Relaxed point defects in Hf2B2O7 (Pnma)

Each is one defect in a periodic cell, named by the atoms that it adds and removes. Nearby atoms may have rearranged, and its site needn't be the most stable one. Unless it was free, the lattice is the bulk crystal's, which may come from another functional.

One interstitial H atom (B16HHf16O56, net moment 1 μB), relaxed in r2SCAN with the lattice free:
89
Lattice="12.6047 7.3893 0.0002 -12.6093 0.0078 4.5978 25.2191 -0.0163 0.0012" pbc="T T T"
O 28.582 4.35 0.042
O 15.933 6.723 0.05
O 28.562 6.738 0.047
O 15.938 4.322 0.06
O 7.34 1.846 0.319
O 19.942 1.841 0.322
O 10.585 5.547 0.364
O 23.218 5.546 0.363
B 5.798 1.846 0.585
B 18.404 1.839 0.594
B 16.594 5.529 0.55
B 29.219 5.54 0.55
Hf 26.785 3.571 0.742
O 20.122 5.539 0.676
O 32.744 5.532 0.676
Hf 1.548 0.097 0.802
Hf 14.171 0.11 0.754
O 12.005 0.622 0.938
O 24.599 3.032 0.92
O 12.028 3.085 0.947
Hf 14.192 3.579 0.882
O -0.634 0.597 0.983
O 5.702 0.614 1.342
O 5.707 3.083 1.339
O 18.311 0.606 1.353
O 18.308 3.073 1.35
Hf 7.856 0.101 1.51
Hf 20.454 0.094 1.516
Hf 7.842 3.596 1.523
Hf 20.454 3.587 1.507
O 13.803 5.535 1.614
O 26.403 5.614 1.617
B -0.506 1.847 1.708
B 12.101 1.843 1.705
B 10.271 5.549 1.766
B 22.894 5.546 1.756
O 4.31 5.548 1.947
O 16.912 5.53 1.949
O 1.036 1.791 1.977
O 13.647 1.822 1.994
O 15.574 0.627 2.329
O 3.004 3.004 2.318
O 9.624 4.344 2.258
O 22.236 4.346 2.258
O 9.612 6.746 2.265
O 22.243 6.743 2.257
O 2.955 0.622 2.362
O 15.567 3.024 2.376
O 24.158 5.529 2.628
O 11.534 5.557 2.608
O 8.279 1.849 2.665
O 20.89 1.842 2.664
H 0.992 3.79 2.731
B 2.306 1.84 2.827
B 25.668 5.644 2.839
O 11.36 1.846 2.947
B 14.915 1.802 2.857
B 13.067 5.543 2.865
O -1.227 1.881 2.973
Hf 4.725 3.787 3.09
Hf 17.359 3.798 3.114
Hf 4.727 7.286 3.102
Hf 17.346 7.285 3.093
O 6.886 4.311 3.266
O 19.502 4.306 3.268
O 6.879 6.779 3.268
O 19.512 6.775 3.261
O 13.166 4.305 3.597
O 0.628 4.372 3.635
O 13.186 6.776 3.619
O 25.762 6.814 3.641
Hf -1.626 3.807 3.83
Hf 11.034 3.798 3.814
Hf 11.037 7.303 3.795
Hf 23.624 7.3 3.822
O 5.071 1.843 3.94
O -7.538 1.854 3.935
B 6.78 5.544 4.023
B 19.406 5.545 4.022
B -4.018 1.848 4.058
B 8.592 1.853 4.063
O 14.603 1.782 4.242
O 1.969 1.893 4.226
O 5.245 5.539 4.292
O 17.879 5.556 4.291
O -3.349 0.66 4.556
O 9.25 0.655 4.565
O -3.362 3.057 4.558
O 9.246 3.052 4.56
